Relaxed structures: Pm-3m LaZn(111) on P63mc AlN(0001)A

4 cells of LaZn(111) on 12 of AlN(0001)A, with [1-10] along [1-100]; the film is strained by +1.7% and +1.7% in the plane and −1.2% along its normal. The learned potential PET-MAD placed the film on the substrate, for up to three pairs of terminations. DFT then relaxed up to 6 Å on each side of the interface, with the rest of the substrate held and the rest of the film rigid, and the same atoms of each slab alone.

The interface (108 Al, 24 La, 108 N and 24 Zn atoms), relaxed in r2SCAN+rVV10:
264
Lattice="0 10.7442 0 -9.3047 -5.3721 0 0 0 48" pbc="T T F"
Al -7.755 2.684 7.116
Al -1.551 2.684 7.116
Al -4.653 8.056 7.116
N -6.095 -1.857 7.96
N -3.212 -1.855 7.96
N -7.754 1.018 7.957
N -1.551 1.018 7.957
N -9.197 3.516 7.96
N -6.314 3.517 7.96
N -2.994 3.516 7.96
N -0.111 3.517 7.96
N -4.653 6.39 7.957
N -7.756 -4.479 8.202
N -4.655 0.893 8.202
N -1.553 6.265 8.202
Al -7.756 -0.898 8.359
Al -4.654 4.474 8.359
Al -1.552 9.846 8.359
Al -9.22 -3.633 8.718
Al -4.654 -0.797 8.717
Al -6.118 1.739 8.718
Al -3.188 1.738 8.717
Al -7.755 4.575 8.717
Al -1.552 4.575 8.717
Al -6.289 7.11 8.717
Al -3.017 7.111 8.718
Al -0.086 7.11 8.717
N -7.756 -0.897 10.375
N -1.553 -0.897 10.375
N -4.654 4.475 10.375
N -4.654 -0.908 10.581
N -9.296 1.794 10.581
N -6.213 1.795 10.581
N -3.093 1.794 10.581
N -0.009 1.795 10.581
N -7.755 4.465 10.581
N -1.552 4.465 10.581
N -6.194 7.166 10.581
N -3.111 7.167 10.581
Al -9.294 -1.783 11.117
Al -6.216 -1.786 11.115
Al -3.091 -1.784 11.117
Al -7.755 0.88 11.117
Al -4.653 0.893 11.135
Al -1.552 0.88 11.117
Al -6.193 3.589 11.117
Al -3.115 3.586 11.115
Al -7.754 6.265 11.135
Al -4.653 6.252 11.117
Al -1.551 6.265 11.135
Al -0.013 8.958 11.115
N -7.754 -4.477 13.011
N -6.203 -1.791 13.011
N -3.102 -1.791 13.011
N -7.754 0.895 13.011
N -4.652 0.895 13.011
N -1.551 0.895 13.011
N -6.203 3.581 13.011
N -3.102 3.581 13.011
N 0 3.581 13.011
N -4.652 6.267 13.011
N -1.551 6.267 13.011
N 0 8.954 13.011
Al -6.203 -3.581 13.6
Al -7.754 -0.895 13.6
Al -4.652 -0.895 13.6
Al -1.551 -0.895 13.6
Al -6.203 1.791 13.6
Al -3.102 1.791 13.6
Al 0 1.791 13.6
Al -7.754 4.477 13.6
Al -4.652 4.477 13.6
Al -1.551 4.477 13.6
Al -3.102 7.163 13.6
Al 0 7.163 13.6
N -6.203 -3.581 15.497
N -7.754 -0.895 15.497
N -4.652 -0.895 15.497
N -1.551 -0.895 15.497
N -6.203 1.791 15.497
N -3.102 1.791 15.497
N 0 1.791 15.497
N -7.754 4.477 15.497
N -4.652 4.477 15.497
N -1.551 4.477 15.497
N -3.102 7.163 15.497
N 0 7.163 15.497
Al -7.754 -4.477 16.086
Al -6.203 -1.791 16.086
Al -3.102 -1.791 16.086
Al -7.754 0.895 16.086
Al -4.652 0.895 16.086
Al -1.551 0.895 16.086
Al -6.203 3.581 16.086
Al -3.102 3.581 16.086
Al 0 3.581 16.086
Al -4.652 6.267 16.086
Al -1.551 6.267 16.086
Al 0 8.954 16.086
N -7.754 -4.477 17.983
N -6.203 -1.791 17.983
N -3.102 -1.791 17.983
N -7.754 0.895 17.983
N -4.652 0.895 17.983
N -1.551 0.895 17.983
N -6.203 3.581 17.983
N -3.102 3.581 17.983
N 0 3.581 17.983
N -4.652 6.267 17.983
N -1.551 6.267 17.983
N 0 8.954 17.983
Al -6.203 -3.581 18.572
Al -7.754 -0.895 18.572
Al -4.652 -0.895 18.572
Al -1.551 -0.895 18.572
Al -6.203 1.791 18.572
Al -3.102 1.791 18.572
Al 0 1.791 18.572
Al -7.754 4.477 18.572
Al -4.652 4.477 18.572
Al -1.551 4.477 18.572
Al -3.102 7.163 18.572
Al 0 7.163 18.572
N -6.203 -3.581 20.469
N -7.754 -0.895 20.469
N -4.652 -0.895 20.469
N -1.551 -0.895 20.469
N -6.203 1.791 20.469
N -3.102 1.791 20.469
N 0 1.791 20.469
N -7.754 4.477 20.469
N -4.652 4.477 20.469
N -1.551 4.477 20.469
N -3.102 7.163 20.469
N 0 7.163 20.469
Al -7.754 -4.477 21.057
Al -6.203 -1.791 21.057
Al -3.102 -1.791 21.057
Al -7.754 0.895 21.057
Al -4.652 0.895 21.057
Al -1.551 0.895 21.057
Al -6.203 3.581 21.057
Al -3.102 3.581 21.057
Al 0 3.581 21.057
Al -4.652 6.267 21.057
Al -1.551 6.267 21.057
Al 0 8.954 21.057
N -7.754 -4.477 22.955
N -6.203 -1.791 22.955
N -3.102 -1.791 22.955
N -7.754 0.895 22.955
N -4.652 0.895 22.955
N -1.551 0.895 22.955
N -6.203 3.581 22.955
N -3.102 3.581 22.955
N 0 3.581 22.955
N -4.652 6.267 22.955
N -1.551 6.267 22.955
N 0 8.954 22.955
Al -6.205 -3.582 23.546
Al -7.755 -0.89 23.536
Al -4.648 -0.896 23.543
Al -3.101 1.789 23.541
Al -4.656 4.473 23.537
Al -1.552 4.477 23.538
Al -3.099 7.167 23.54
Al -1.549 9.845 23.544
Al -9.3 1.793 23.556
Al -6.206 1.79 23.554
Al -0.002 1.79 23.551
Al -7.755 4.473 23.558
N -7.755 -0.884 25.417
N -4.641 -0.895 25.44
N -3.105 1.783 25.437
N -4.661 4.467 25.419
N -1.554 4.48 25.431
N -3.093 7.171 25.436
N -1.545 9.84 25.429
N -6.21 -3.585 25.456
N -9.297 1.794 25.464
N -6.208 1.787 25.459
N -0.001 1.788 25.464
N -7.759 4.474 25.471
Al -9.292 -1.768 26.025
Al -6.215 -1.768 26.016
Al -4.655 0.892 26.008
Al -1.564 0.865 26.036
Al -3.115 3.583 26.018
Al -4.636 6.247 26.002
Al -7.758 6.26 26.022
Al -1.548 6.267 25.996
Al -3.081 -1.779 26.053
Al -7.755 0.878 26.073
Al -6.194 3.582 26.067
Al -0.019 8.961 26.088
N -6.172 -1.784 27.875
N -4.653 0.884 27.939
N -1.572 0.889 27.913
N -6.252 3.541 27.948
N -3.068 3.548 27.882
N -0.024 3.59 27.896
N -4.613 6.297 27.867
N -1.551 6.261 27.921
N -3.11 8.947 27.946
N -7.764 -4.468 27.996
N -7.761 0.927 27.973
N -9.299 3.564 27.979
Al -6.141 7.19 28.35
Al -3.083 1.793 28.434
Al -0.072 1.824 28.352
Al -1.553 4.447 28.439
Al -3.1 7.178 28.418
Al -4.652 -0.932 28.451
Al -6.214 1.784 28.494
Al -7.766 4.436 28.531
Al 0.001 7.17 28.477
La -4.626 4.477 29.391
La -7.72 -0.906 29.47
La -1.577 -0.895 29.564
Zn -4.925 7.646 30.592
Zn -1.498 2.589 30.661
La -7.619 -4.086 31.12
Zn -7.707 3.713 31.114
Zn -1.781 5.03 31.135
Zn -6.142 1.724 31.328
Zn -3.595 1.516 31.366
Zn -2.812 7.234 31.648
Zn -9.147 -1.643 32.212
La -4.942 -1.036 32.685
La -9.187 1.507 32.695
La -4.776 4.284 32.748
La -0.59 0.766 33.001
Zn -2.013 9.022 33.59
Zn -1.747 3.988 33.803
Zn -6.292 1.502 33.911
Zn -6.354 6.841 33.908
La -7.948 -1.35 34.883
La -3.296 1.336 34.883
La -7.948 4.022 34.883
La -3.296 6.708 34.883
Zn -4.846 -1.35 35.949
Zn -0.194 1.336 35.949
Zn -4.846 4.022 35.949
Zn -0.194 6.708 35.949
La -6.399 1.338 37.023
La -1.747 4.024 37.023
La -6.399 6.71 37.023
La -1.747 9.396 37.023
Zn -7.948 -1.346 38.019
Zn -3.296 1.34 38.019
Zn -7.948 4.026 38.019
Zn -3.296 6.712 38.019
La -4.853 -1.352 39.082
La -0.201 1.334 39.082
La -4.853 4.02 39.082
La -0.201 6.706 39.082
Zn -6.401 1.331 40.217
Zn -1.748 4.017 40.217
Zn -6.401 6.703 40.217
Zn -1.748 9.389 40.217
La -7.95 -1.357 41.005
La -3.298 1.329 41.005
La -7.95 4.015 41.005
La -3.298 6.701 41.005

The strained slab of Pm-3m LaZn(111) alone (24 La and 24 Zn atoms), relaxed in r2SCAN+rVV10:
48
Lattice="0 10.7442 0 -9.3047 -5.3721 0 0 0 25.6" pbc="T T F"
Zn -4.884 -1.38 7.226
Zn -0.231 1.306 7.226
Zn -4.884 3.992 7.226
Zn -0.231 6.678 7.226
La -6.441 1.296 7.895
La -1.788 3.982 7.895
La -6.441 6.669 7.895
La -1.788 9.354 7.895
Zn -7.984 -1.377 8.878
Zn -3.332 1.309 8.878
Zn -7.984 3.995 8.878
Zn -3.332 6.681 8.878
La -4.877 -1.366 10.152
La -0.225 1.32 10.152
La -4.877 4.006 10.152
La -0.225 6.692 10.152
Zn -6.427 1.322 11.048
Zn -1.774 4.008 11.048
Zn -6.427 6.694 11.048
Zn -1.774 9.38 11.048
La -7.978 -1.363 12.189
La -3.326 1.323 12.189
La -7.978 4.01 12.189
La -3.326 6.696 12.189
Zn -4.876 -1.363 13.255
Zn -0.224 1.323 13.255
Zn -4.876 4.01 13.255
Zn -0.224 6.696 13.255
La -6.429 1.325 14.33
La -1.777 4.011 14.33
La -6.429 6.697 14.33
La -1.777 9.383 14.33
Zn -7.978 -1.359 15.325
Zn -3.326 1.327 15.325
Zn -7.978 4.013 15.325
Zn -3.326 6.699 15.325
La -4.883 -1.365 16.389
La -0.231 1.321 16.389
La -4.883 4.007 16.389
La -0.231 6.693 16.389
Zn -6.431 1.318 17.523
Zn -1.778 4.004 17.523
Zn -6.431 6.69 17.523
Zn -1.778 9.376 17.523
La -7.981 -1.37 18.312
La -3.328 1.316 18.312
La -7.981 4.002 18.312
La -3.328 6.688 18.312

The interface (108 Al, 24 La, 108 N and 24 Zn atoms), relaxed in r2SCAN+rVV10:
264
Lattice="0 10.7442 0 -9.3047 -5.3721 0 0 0 48" pbc="T T F"
Al -7.755 2.684 6.983
Al -1.551 2.684 6.983
Al -4.653 8.056 6.983
N -6.095 -1.857 7.827
N -3.212 -1.855 7.827
N -7.754 1.018 7.824
N -1.551 1.018 7.824
N -9.197 3.516 7.827
N -6.314 3.517 7.827
N -2.994 3.516 7.827
N -0.111 3.517 7.827
N -4.653 6.39 7.824
N -7.756 -4.479 8.069
N -4.655 0.893 8.069
N -1.553 6.265 8.069
Al -7.756 -0.898 8.226
Al -4.654 4.474 8.226
Al -1.552 9.846 8.226
Al -9.22 -3.633 8.585
Al -4.654 -0.797 8.584
Al -6.118 1.739 8.585
Al -3.188 1.738 8.584
Al -7.755 4.575 8.584
Al -1.552 4.575 8.584
Al -6.289 7.11 8.584
Al -3.017 7.111 8.585
Al -0.086 7.11 8.584
N -7.756 -0.897 10.242
N -1.553 -0.897 10.242
N -4.654 4.475 10.242
N -4.654 -0.908 10.448
N -9.296 1.794 10.448
N -6.213 1.795 10.448
N -3.093 1.794 10.448
N -0.009 1.795 10.448
N -7.755 4.465 10.448
N -1.552 4.465 10.448
N -6.194 7.166 10.448
N -3.111 7.167 10.448
Al -9.294 -1.783 10.984
Al -6.216 -1.786 10.982
Al -3.091 -1.784 10.984
Al -7.755 0.88 10.984
Al -4.653 0.893 11.002
Al -1.552 0.88 10.984
Al -6.193 3.589 10.984
Al -3.115 3.586 10.982
Al -7.754 6.265 11.002
Al -4.653 6.252 10.984
Al -1.551 6.265 11.002
Al -0.013 8.958 10.982
N -7.754 -4.477 12.878
N -6.203 -1.791 12.878
N -3.102 -1.791 12.878
N -7.754 0.895 12.878
N -4.652 0.895 12.878
N -1.551 0.895 12.878
N -6.203 3.581 12.878
N -3.102 3.581 12.878
N 0 3.581 12.878
N -4.652 6.267 12.878
N -1.551 6.267 12.878
N 0 8.954 12.878
Al -6.203 -3.581 13.466
Al -7.754 -0.895 13.466
Al -4.652 -0.895 13.466
Al -1.551 -0.895 13.466
Al -6.203 1.791 13.466
Al -3.102 1.791 13.466
Al 0 1.791 13.466
Al -7.754 4.477 13.466
Al -4.652 4.477 13.466
Al -1.551 4.477 13.466
Al -3.102 7.163 13.466
Al 0 7.163 13.466
N -6.203 -3.581 15.364
N -7.754 -0.895 15.364
N -4.652 -0.895 15.364
N -1.551 -0.895 15.364
N -6.203 1.791 15.364
N -3.102 1.791 15.364
N 0 1.791 15.364
N -7.754 4.477 15.364
N -4.652 4.477 15.364
N -1.551 4.477 15.364
N -3.102 7.163 15.364
N 0 7.163 15.364
Al -7.754 -4.477 15.952
Al -6.203 -1.791 15.952
Al -3.102 -1.791 15.952
Al -7.754 0.895 15.952
Al -4.652 0.895 15.952
Al -1.551 0.895 15.952
Al -6.203 3.581 15.952
Al -3.102 3.581 15.952
Al 0 3.581 15.952
Al -4.652 6.267 15.952
Al -1.551 6.267 15.952
Al 0 8.954 15.952
N -7.754 -4.477 17.85
N -6.203 -1.791 17.85
N -3.102 -1.791 17.85
N -7.754 0.895 17.85
N -4.652 0.895 17.85
N -1.551 0.895 17.85
N -6.203 3.581 17.85
N -3.102 3.581 17.85
N 0 3.581 17.85
N -4.652 6.267 17.85
N -1.551 6.267 17.85
N 0 8.954 17.85
Al -6.203 -3.581 18.438
Al -7.754 -0.895 18.438
Al -4.652 -0.895 18.438
Al -1.551 -0.895 18.438
Al -6.203 1.791 18.438
Al -3.102 1.791 18.438
Al 0 1.791 18.438
Al -7.754 4.477 18.438
Al -4.652 4.477 18.438
Al -1.551 4.477 18.438
Al -3.102 7.163 18.438
Al 0 7.163 18.438
N -6.203 -3.581 20.336
N -7.754 -0.895 20.336
N -4.652 -0.895 20.336
N -1.551 -0.895 20.336
N -6.203 1.791 20.336
N -3.102 1.791 20.336
N 0 1.791 20.336
N -7.754 4.477 20.336
N -4.652 4.477 20.336
N -1.551 4.477 20.336
N -3.102 7.163 20.336
N 0 7.163 20.336
Al -7.754 -4.477 20.924
Al -6.203 -1.791 20.924
Al -3.102 -1.791 20.924
Al -7.754 0.895 20.924
Al -4.652 0.895 20.924
Al -1.551 0.895 20.924
Al -6.203 3.581 20.924
Al -3.102 3.581 20.924
Al 0 3.581 20.924
Al -4.652 6.267 20.924
Al -1.551 6.267 20.924
Al 0 8.954 20.924
N -7.754 -4.477 22.822
N -6.203 -1.791 22.822
N -3.102 -1.791 22.822
N -7.754 0.895 22.822
N -4.652 0.895 22.822
N -1.551 0.895 22.822
N -6.203 3.581 22.822
N -3.102 3.581 22.822
N 0 3.581 22.822
N -4.652 6.267 22.822
N -1.551 6.267 22.822
N 0 8.954 22.822
Al -6.198 -3.578 23.402
Al -7.757 -0.896 23.42
Al -4.652 -0.901 23.403
Al -1.55 -0.891 23.419
Al -9.297 1.795 23.403
Al -6.21 1.795 23.405
Al -3.096 1.794 23.429
Al -0.007 1.794 23.429
Al -7.754 4.469 23.403
Al -4.65 4.475 23.419
Al -1.55 4.469 23.429
Al -3.107 7.166 23.402
N -7.764 -0.903 25.316
N -4.651 -0.905 25.29
N -1.552 -0.882 25.314
N -9.29 1.799 25.289
N -6.217 1.797 25.291
N -7.753 4.462 25.288
N -4.641 4.469 25.313
N -6.194 7.167 25.289
N -3.109 7.167 25.289
N -3.098 1.797 25.351
N -0.01 1.79 25.351
N -1.546 4.468 25.354
Al -4.68 0.886 25.825
Al -7.733 6.248 25.82
Al -1.543 6.297 25.817
Al -6.209 -1.785 25.904
Al -7.752 0.884 25.916
Al -6.195 3.588 25.911
Al -4.653 6.256 25.903
Al -3.091 8.957 25.904
Al -0.01 8.96 25.911
Al -9.285 -1.79 25.974
Al -1.559 0.877 25.979
Al -3.115 3.593 25.974
N -4.724 0.878 27.703
N -7.704 6.216 27.696
N -1.525 6.339 27.695
N -6.157 -1.806 27.778
N -7.743 0.925 27.797
N -9.287 3.561 27.788
N -6.236 3.579 27.787
N -4.659 6.305 27.778
N -3.129 8.922 27.779
N -1.574 0.958 27.92
N -0.043 3.53 27.918
N -3.037 3.567 27.914
Al -1.527 4.593 28.237
Al -9.218 -3.665 28.259
Al -6.204 -3.567 28.32
Al -4.629 -0.904 28.323
Al -9.266 1.795 28.329
Al -6.22 1.829 28.333
Al -3.216 1.753 28.271
Al -7.776 4.449 28.329
Al -3.113 7.148 28.316
La -7.607 -0.879 29.36
La -4.743 4.584 29.367
La -1.599 9.711 29.373
La -1.539 2.719 30.579
Zn -7.367 -3.837 30.695
Zn -4.26 0.216 30.716
Zn -7.726 2.78 30.689
Zn -2.293 6.249 30.695
La -4.644 8.029 31.718
La -4.991 2.715 32.136
La -9.06 0.434 32.166
La -9.149 5.061 32.165
Zn -6.025 -0.095 32.968
Zn -6.202 5.545 33.013
Zn -1.722 7.996 32.998
Zn -1.532 2.685 33.419
La -7.758 -2.659 34.072
La -3.076 -0.001 34.068
La -3.114 5.341 34.085
La -7.758 2.589 34.291
Zn -9.302 -0.021 35.233
Zn -4.65 2.665 35.233
Zn -9.302 5.351 35.233
Zn -4.65 8.037 35.233
La -6.201 -0.021 36.299
La -1.548 2.665 36.299
La -6.201 5.351 36.299
La -1.548 8.038 36.299
Zn -7.748 -2.704 37.407
Zn -3.096 -0.018 37.407
Zn -7.748 2.668 37.407
Zn -3.096 5.354 37.407
La -4.653 2.666 38.31
La 0 5.352 38.31
La -4.653 8.038 38.31
La 0 10.724 38.31
Zn -6.197 -0.021 39.598
Zn -1.544 2.665 39.598
Zn -6.197 5.351 39.598
Zn -1.544 8.038 39.598
La -7.753 -2.711 40.605
La -3.101 -0.025 40.605
La -7.753 2.661 40.605
La -3.101 5.348 40.605
Zn -4.652 2.66 41.202
Zn 0 5.346 41.202
Zn -4.652 8.032 41.202
Zn 0 10.718 41.202

The strained slab of Pm-3m LaZn(111) alone (24 La and 24 Zn atoms), relaxed in r2SCAN+rVV10:
48
Lattice="0 10.7442 0 -9.3047 -5.3721 0 0 0 25.6" pbc="T T F"
La -6.187 0.048 7.186
La -1.536 2.729 7.186
La -6.188 5.414 7.186
La -1.534 8.104 7.186
Zn -7.737 -2.64 8.031
Zn -3.085 0.045 8.034
Zn -7.739 2.731 8.035
Zn -3.085 5.418 8.033
La -9.26 -5.27 9.206
La -4.61 -2.589 9.207
La -9.262 0.096 9.207
La -4.608 2.786 9.207
Zn -6.152 0.113 10.236
Zn -1.501 2.798 10.238
Zn -6.152 5.484 10.238
Zn -1.498 8.172 10.236
La -7.707 -2.58 11.252
La -3.055 0.104 11.252
La -7.707 2.791 11.252
La -3.055 5.479 11.252
Zn -9.262 -5.271 12.341
Zn -4.61 -2.585 12.341
Zn -9.262 0.101 12.341
Zn -4.61 2.787 12.341
La -6.16 0.101 13.407
La -1.508 2.787 13.407
La -6.16 5.473 13.407
La -1.508 8.159 13.407
Zn -7.708 -2.583 14.516
Zn -3.056 0.103 14.516
Zn -7.708 2.789 14.516
Zn -3.056 5.475 14.516
La -9.265 -5.271 15.419
La -4.612 -2.585 15.419
La -9.265 0.101 15.419
La -4.612 2.787 15.419
Zn -6.156 0.101 16.706
Zn -1.504 2.787 16.706
Zn -6.156 5.473 16.706
Zn -1.504 8.159 16.706
La -7.713 -2.589 17.713
La -3.061 0.097 17.713
La -7.713 2.783 17.713
La -3.061 5.469 17.713
Zn -9.264 -5.277 18.31
Zn -4.612 -2.591 18.31
Zn -9.264 0.095 18.31
Zn -4.612 2.782 18.31

The interface (108 Al, 24 La, 108 N and 24 Zn atoms), relaxed in r2SCAN+rVV10:
264
Lattice="0 10.7442 0 -9.3047 -5.3721 0 0 0 48" pbc="T T F"
N -6.183 -1.778 7.218
N -3.127 -1.78 7.221
N -4.653 0.866 7.221
N -9.284 3.594 7.218
N -6.229 3.592 7.221
N -3.081 3.594 7.218
N -0.026 3.592 7.221
N -7.755 6.238 7.221
N -1.552 6.238 7.221
Al -4.654 -0.897 7.667
Al -7.755 4.475 7.667
Al -1.552 4.475 7.667
Al -9.092 -3.46 7.754
Al -6.42 -3.458 7.753
Al -7.756 -1.145 7.753
Al -5.99 1.912 7.754
Al -3.318 1.915 7.753
Al -4.655 4.227 7.753
Al -2.889 7.284 7.754
Al -0.216 7.287 7.753
Al -1.553 9.599 7.753
N -7.755 -0.871 9.607
N -4.653 -0.896 9.636
N -1.552 -0.871 9.607
N -9.283 1.777 9.607
N -6.226 1.776 9.608
N -3.08 1.777 9.607
N -0.023 1.777 9.608
N -7.754 4.476 9.636
N -4.653 4.501 9.607
N -1.551 4.476 9.636
N -6.181 7.149 9.607
N -3.125 7.149 9.608
Al -6.179 -1.777 10.182
Al -3.127 -1.778 10.182
Al -7.755 0.894 10.208
Al -4.653 0.866 10.182
Al -1.552 0.894 10.208
Al -9.281 3.595 10.182
Al -6.229 3.595 10.182
Al -3.078 3.595 10.182
Al -0.026 3.595 10.182
Al -7.755 6.238 10.182
Al -1.552 6.238 10.182
Al -4.653 6.266 10.208
N -7.754 -4.477 12.079
N -6.203 -1.791 12.079
N -3.102 -1.791 12.079
N -7.754 0.895 12.079
N -4.652 0.895 12.079
N -1.551 0.895 12.079
N -6.203 3.581 12.079
N -3.102 3.581 12.079
N 0 3.581 12.079
N -4.652 6.267 12.079
N -1.551 6.267 12.079
N 0 8.954 12.079
Al -6.203 -3.581 12.668
Al -7.754 -0.895 12.668
Al -4.652 -0.895 12.668
Al -1.551 -0.895 12.668
Al -6.203 1.791 12.668
Al -3.102 1.791 12.668
Al 0 1.791 12.668
Al -7.754 4.477 12.668
Al -4.652 4.477 12.668
Al -1.551 4.477 12.668
Al -3.102 7.163 12.668
Al 0 7.163 12.668
N -6.203 -3.581 14.565
N -7.754 -0.895 14.565
N -4.652 -0.895 14.565
N -1.551 -0.895 14.565
N -6.203 1.791 14.565
N -3.102 1.791 14.565
N 0 1.791 14.565
N -7.754 4.477 14.565
N -4.652 4.477 14.565
N -1.551 4.477 14.565
N -3.102 7.163 14.565
N 0 7.163 14.565
Al -7.754 -4.477 15.154
Al -6.203 -1.791 15.154
Al -3.102 -1.791 15.154
Al -7.754 0.895 15.154
Al -4.652 0.895 15.154
Al -1.551 0.895 15.154
Al -6.203 3.581 15.154
Al -3.102 3.581 15.154
Al 0 3.581 15.154
Al -4.652 6.267 15.154
Al -1.551 6.267 15.154
Al 0 8.954 15.154
N -7.754 -4.477 17.051
N -6.203 -1.791 17.051
N -3.102 -1.791 17.051
N -7.754 0.895 17.051
N -4.652 0.895 17.051
N -1.551 0.895 17.051
N -6.203 3.581 17.051
N -3.102 3.581 17.051
N 0 3.581 17.051
N -4.652 6.267 17.051
N -1.551 6.267 17.051
N 0 8.954 17.051
Al -6.203 -3.581 17.64
Al -7.754 -0.895 17.64
Al -4.652 -0.895 17.64
Al -1.551 -0.895 17.64
Al -6.203 1.791 17.64
Al -3.102 1.791 17.64
Al 0 1.791 17.64
Al -7.754 4.477 17.64
Al -4.652 4.477 17.64
Al -1.551 4.477 17.64
Al -3.102 7.163 17.64
Al 0 7.163 17.64
N -6.203 -3.581 19.537
N -7.754 -0.895 19.537
N -4.652 -0.895 19.537
N -1.551 -0.895 19.537
N -6.203 1.791 19.537
N -3.102 1.791 19.537
N 0 1.791 19.537
N -7.754 4.477 19.537
N -4.652 4.477 19.537
N -1.551 4.477 19.537
N -3.102 7.163 19.537
N 0 7.163 19.537
Al -7.754 -4.477 20.125
Al -6.203 -1.791 20.125
Al -3.102 -1.791 20.125
Al -7.754 0.895 20.125
Al -4.652 0.895 20.125
Al -1.551 0.895 20.125
Al -6.203 3.581 20.125
Al -3.102 3.581 20.125
Al 0 3.581 20.125
Al -4.652 6.267 20.125
Al -1.551 6.267 20.125
Al 0 8.954 20.125
N -7.754 -4.477 22.023
N -6.203 -1.791 22.023
N -3.102 -1.791 22.023
N -7.754 0.895 22.023
N -4.652 0.895 22.023
N -1.551 0.895 22.023
N -6.203 3.581 22.023
N -3.102 3.581 22.023
N 0 3.581 22.023
N -4.652 6.267 22.023
N -1.551 6.267 22.023
N 0 8.954 22.023
Al -6.203 -3.581 22.611
Al -7.754 -0.895 22.611
Al -4.652 -0.895 22.611
Al -1.551 -0.895 22.611
Al -6.203 1.791 22.611
Al -3.102 1.791 22.611
Al 0 1.791 22.611
Al -7.754 4.477 22.611
Al -4.652 4.477 22.611
Al -1.551 4.477 22.611
Al -3.102 7.163 22.611
Al 0 7.163 22.611
N -9.272 -3.564 24.512
N -7.808 -0.891 24.51
N -9.294 1.8 24.531
N -6.217 1.795 24.493
N -3.088 1.818 24.476
N -7.767 4.462 24.52
N -4.659 4.489 24.527
N -1.544 4.465 24.526
N -6.191 7.126 24.503
N -3.105 7.131 24.494
N -1.515 9.853 24.489
N -4.669 -0.891 24.628
Al -6.335 -1.86 25.02
Al -1.53 0.92 25.035
Al -4.643 1.024 25.047
Al -3.005 8.897 24.993
Al -7.751 0.892 25.136
Al -6.213 3.584 25.101
Al -3.104 3.601 25.109
Al -7.745 6.24 25.115
Al -1.537 6.255 25.09
Al -9.293 3.576 25.171
Al -0.026 3.571 25.197
Al -4.644 6.262 25.184
Al -4.681 -0.918 26.677
N -6.248 -1.799 26.912
N -3.102 -1.775 26.871
N -1.527 0.942 26.869
N -1.551 6.284 26.948
N -7.706 0.863 27.035
N -4.61 0.891 26.965
N -6.207 3.523 26.968
N -3.133 3.573 26.995
N -7.692 6.229 26.992
N -4.614 6.296 27.149
N -0.051 8.959 27.138
N -0.025 3.545 27.179
Al -1.664 -0.776 27.535
Al -9.268 -3.732 27.638
Al -3.019 1.799 27.636
Al -6.23 -3.531 27.704
Al -9.284 1.682 27.663
Al -6.165 1.771 27.694
Al -4.694 4.417 27.662
Al -7.698 4.456 27.69
Al -1.649 4.543 27.671
Al -3 7.267 27.656
Al -7.721 -0.91 27.751
N -9.281 -4.213 29.454
N -5.804 1.657 29.542
N -2.743 7.637 29.482
La -4.529 -0.346 29.585
Zn -1.91 0.757 29.908
Zn -6.47 3.652 29.869
Zn -1.463 6.053 30.032
La -0.466 8.93 30.042
Zn -6.643 -2.28 30.246
La -0.301 3.358 30.219
La -4.527 6.235 30.181
La -3.886 2.91 31.039
La -7.552 0.983 31.061
La -7.927 5.831 31.325
La -2.939 8.599 31.865
Zn -4.814 0.487 32.884
Zn -0.048 8.632 33.034
Zn -0.032 3.147 33.091
Zn -4.709 5.879 33.077
La -6.342 -2.114 33.602
La -1.709 0.671 33.698
La -1.609 5.822 33.672
La -6.287 3.3 33.817
Zn -7.893 0.586 34.928
Zn -3.24 3.272 34.928
Zn -7.893 5.958 34.928
Zn -3.24 8.644 34.928
La -4.791 0.586 35.994
La -0.139 3.272 35.994
La -4.791 5.958 35.994
La -0.139 8.644 35.994
Zn -6.339 -2.098 37.102
Zn -1.686 0.588 37.102
Zn -6.339 3.274 37.102
Zn -1.686 5.961 37.102
La -7.896 0.587 38.005
La -3.243 3.273 38.005
La -7.896 5.959 38.005
La -3.243 8.645 38.005
Zn -4.787 0.586 39.293
Zn -0.135 3.272 39.293
Zn -4.787 5.958 39.293
Zn -0.135 8.644 39.293
La -6.344 -2.104 40.3
La -1.691 0.582 40.3
La -6.344 3.268 40.3
La -1.691 5.954 40.3
Zn -7.895 0.581 40.897
Zn -3.243 3.267 40.897
Zn -7.895 5.953 40.897
Zn -3.243 8.639 40.897
